Relaxed structures: Fm-3m TiC(100) on R-3m LiPb(10-11)

5 cells of TiC(100) on 4 of LiPb(10-11), with [031] along [1-10-1]; the film is strained by +3.1% and +2.8% in the plane and −1.2% along its normal. The learned potential PET-MAD placed the film on the substrate, for up to three pairs of terminations. DFT then relaxed up to 6 Å on each side of the interface, with the rest of the substrate held and the rest of the film rigid, and the same atoms of each slab alone.

The interface (30 C, 16 Li, 16 Pb and 30 Ti atoms), relaxed in r2SCAN+rVV10:
92
Lattice="7.0423 0 0 0.019 7.0423 0 0 0 38.4" pbc="T T F"
Pb 1.78 1.781 6.779
Pb 5.301 1.781 6.779
Pb 1.789 5.302 6.779
Pb 5.31 5.302 6.779
Li 0.019 0.022 8.522
Li 3.541 0.022 8.522
Li 0.029 3.543 8.522
Li 3.55 3.543 8.522
Pb 1.784 1.782 10.129
Pb 5.306 1.782 10.129
Pb 1.794 5.303 10.129
Pb 5.315 5.303 10.129
Li 0.019 0.019 11.875
Li 3.54 0.019 11.875
Li 0.029 3.54 11.875
Li 3.55 3.54 11.875
Pb 1.78 1.775 13.636
Pb 5.301 1.775 13.636
Pb 1.789 5.296 13.636
Pb 5.31 5.296 13.636
Li 0.016 0.041 15.444
Li 0.062 3.517 15.425
Li 3.486 0.021 15.471
Li 3.521 3.474 15.451
Pb 5.34 1.782 17.128
Pb 1.742 5.272 17.128
Pb 5.292 5.245 17.168
Pb 1.736 1.733 17.451
Li 6.374 0.15 19.058
Li 4.124 3.269 19.056
Li 0.189 4.094 19.051
Li 3.307 6.352 19.065
C 5.964 0.278 21.109
C 1.724 1.69 21.129
C 4.523 3.105 21.11
C 0.318 4.488 21.109
C 3.15 5.937 21.11
Ti 5.255 5.213 21.233
Ti 3.834 1.012 21.264
Ti 6.654 2.371 21.258
Ti 2.409 3.803 21.262
Ti 1.058 6.621 21.262
Ti 5.945 0.278 23.312
C 3.839 0.992 23.273
Ti 1.723 1.691 23.323
C 6.65 2.39 23.271
Ti 4.544 3.104 23.312
C 2.428 3.808 23.273
Ti 0.318 4.507 23.312
C 5.254 5.212 23.262
Ti 3.148 5.916 23.312
C 1.038 6.615 23.272
C 5.945 0.28 25.409
Ti 3.836 0.986 25.437
C 1.722 1.69 25.406
Ti 6.652 2.395 25.437
C 4.543 3.101 25.409
Ti 2.433 3.806 25.437
C 0.32 4.507 25.409
Ti 5.254 5.211 25.433
C 3.144 5.916 25.409
Ti 1.032 6.618 25.437
Ti 5.942 0.282 27.556
C 3.835 0.984 27.563
Ti 1.721 1.69 27.556
C 6.655 2.393 27.563
Ti 4.542 3.099 27.556
C 2.434 3.801 27.563
Ti 0.32 4.507 27.556
C 5.255 5.209 27.563
Ti 3.141 5.916 27.556
C 1.033 6.618 27.563
C 5.943 0.28 29.691
Ti 3.833 0.986 29.68
C 1.721 1.688 29.691
Ti 6.653 2.394 29.68
C 4.542 3.097 29.691
Ti 2.432 3.803 29.68
C 0.32 4.505 29.691
Ti 5.252 5.211 29.68
C 3.141 5.914 29.691
Ti 1.031 6.62 29.68
Ti 5.943 0.28 31.738
Ti 1.722 1.689 31.738
Ti 4.542 3.097 31.738
Ti 0.321 4.506 31.738
Ti 3.142 5.914 31.738
C 3.833 0.985 31.829
C 6.653 2.394 31.829
C 2.432 3.802 31.829
C 5.253 5.21 31.829
C 1.031 6.619 31.829

The strained slab of Fm-3m TiC(100) alone (30 C and 30 Ti atoms), relaxed in r2SCAN+rVV10:
60
Lattice="7.0423 0 0 0.019 7.0423 0 0 0 24" pbc="T T F"
C 5.906 0.203 6.665
Ti 3.796 0.907 6.749
C 1.685 1.611 6.665
Ti 6.616 2.316 6.749
C 4.505 3.02 6.665
Ti 2.395 3.724 6.749
C 0.284 4.428 6.665
Ti 5.215 5.133 6.749
C 3.104 5.837 6.665
Ti 0.994 6.541 6.749
Ti 5.906 0.203 8.807
C 3.796 0.907 8.792
Ti 1.684 1.611 8.807
C 6.616 2.315 8.792
Ti 4.505 3.02 8.807
C 2.395 3.724 8.792
Ti 0.284 4.428 8.807
C 5.215 5.132 8.792
Ti 3.104 5.837 8.807
C 0.994 6.541 8.792
C 5.907 0.203 10.923
Ti 3.796 0.907 10.935
C 1.685 1.611 10.923
Ti 6.617 2.316 10.935
C 4.506 3.02 10.923
Ti 2.395 3.724 10.935
C 0.284 4.428 10.923
Ti 5.216 5.133 10.935
C 3.105 5.837 10.923
Ti 0.994 6.541 10.935
Ti 5.906 0.204 13.066
C 3.798 0.906 13.073
Ti 1.684 1.612 13.066
C 6.619 2.314 13.073
Ti 4.505 3.021 13.066
C 2.397 3.723 13.073
Ti 0.283 4.429 13.066
C 5.218 5.131 13.073
Ti 3.104 5.838 13.066
C 0.996 6.54 13.073
C 5.906 0.202 15.201
Ti 3.796 0.908 15.19
C 1.684 1.61 15.201
Ti 6.616 2.316 15.19
C 4.505 3.018 15.201
Ti 2.395 3.725 15.19
C 0.284 4.427 15.201
Ti 5.216 5.133 15.19
C 3.104 5.835 15.201
Ti 0.994 6.542 15.19
Ti 5.906 0.202 17.248
Ti 1.685 1.611 17.248
Ti 4.506 3.019 17.248
Ti 0.284 4.427 17.248
Ti 3.105 5.836 17.248
C 3.796 0.907 17.339
C 6.617 2.315 17.339
C 2.395 3.724 17.339
C 5.216 5.132 17.339
C 0.994 6.541 17.339

The interface (30 C, 16 Li, 16 Pb and 30 Ti atoms), relaxed in r2SCAN+rVV10:
92
Lattice="7.0423 0 0 0.019 7.0423 0 0 0 38.4" pbc="T T F"
Li 0.028 0.03 6.523
Li 3.549 0.03 6.523
Li 0.037 3.551 6.523
Li 3.558 3.551 6.523
Pb 1.792 1.791 8.003
Pb 5.313 1.791 8.003
Pb 1.802 5.312 8.003
Pb 5.323 5.312 8.003
Li 0.03 0.029 9.746
Li 3.552 0.029 9.746
Li 0.04 3.55 9.746
Li 3.561 3.55 9.746
Pb 1.789 1.784 11.473
Pb 5.31 1.784 11.473
Pb 1.799 5.305 11.473
Pb 5.32 5.305 11.473
Li 0.019 0.019 13.233
Li 3.54 0.019 13.233
Li 0.029 3.54 13.233
Li 3.55 3.54 13.233
Pb 1.776 1.789 15.006
Pb 5.312 1.782 15.002
Pb 1.783 5.29 15.002
Pb 5.32 5.289 15.002
Li 0.009 0.009 16.631
Li 3.552 3.538 16.631
Li 3.525 0.004 16.957
Li 0.019 3.526 17.019
Pb 1.371 1.198 18.855
Pb 4.723 2.135 18.854
Pb 2.326 4.888 18.853
Pb 5.685 5.829 18.852
C 1.401 0.716 21.225
C 4.248 2.104 21.225
C 2.8 4.914 21.224
C 5.647 6.302 21.225
C 7.045 3.509 21.303
Ti 3.534 7.03 21.316
Ti 6.355 1.425 21.363
Ti 2.086 2.824 21.363
Ti 4.963 4.194 21.363
Ti 0.693 5.593 21.363
Ti 1.406 0.69 23.42
C 6.338 1.387 23.383
Ti 4.222 2.099 23.42
C 2.123 2.808 23.382
Ti 7.045 3.509 23.441
C 4.925 4.21 23.382
Ti 2.826 4.92 23.42
C 0.71 5.631 23.383
Ti 5.643 6.329 23.42
C 3.534 7.03 23.351
C 1.407 0.694 25.514
Ti 6.333 1.396 25.546
C 4.226 2.098 25.514
Ti 2.114 2.803 25.546
C 7.045 3.509 25.528
Ti 4.934 4.215 25.546
C 2.821 4.921 25.514
Ti 0.715 5.622 25.546
C 5.641 6.324 25.514
Ti 3.534 7.03 25.542
Ti 1.402 0.693 27.665
C 6.337 1.395 27.671
Ti 4.223 2.102 27.665
C 2.115 2.804 27.671
Ti 7.044 3.51 27.665
C 4.936 4.212 27.671
Ti 2.822 4.918 27.665
C 0.715 5.62 27.671
Ti 5.643 6.327 27.665
C 3.535 7.029 27.671
C 1.403 0.691 29.799
Ti 6.335 1.397 29.788
C 4.223 2.099 29.799
Ti 2.113 2.806 29.788
C 7.044 3.508 29.799
Ti 4.934 4.214 29.788
C 2.823 4.916 29.799
Ti 0.712 5.622 29.788
C 5.643 6.325 29.799
Ti 3.533 7.031 29.788
Ti 1.403 0.691 31.847
Ti 4.224 2.1 31.847
Ti 7.045 3.508 31.847
Ti 2.823 4.917 31.847
Ti 5.644 6.325 31.847
C 6.335 1.396 31.938
C 2.113 2.805 31.938
C 4.934 4.213 31.938
C 0.713 5.622 31.938
C 3.533 7.03 31.938
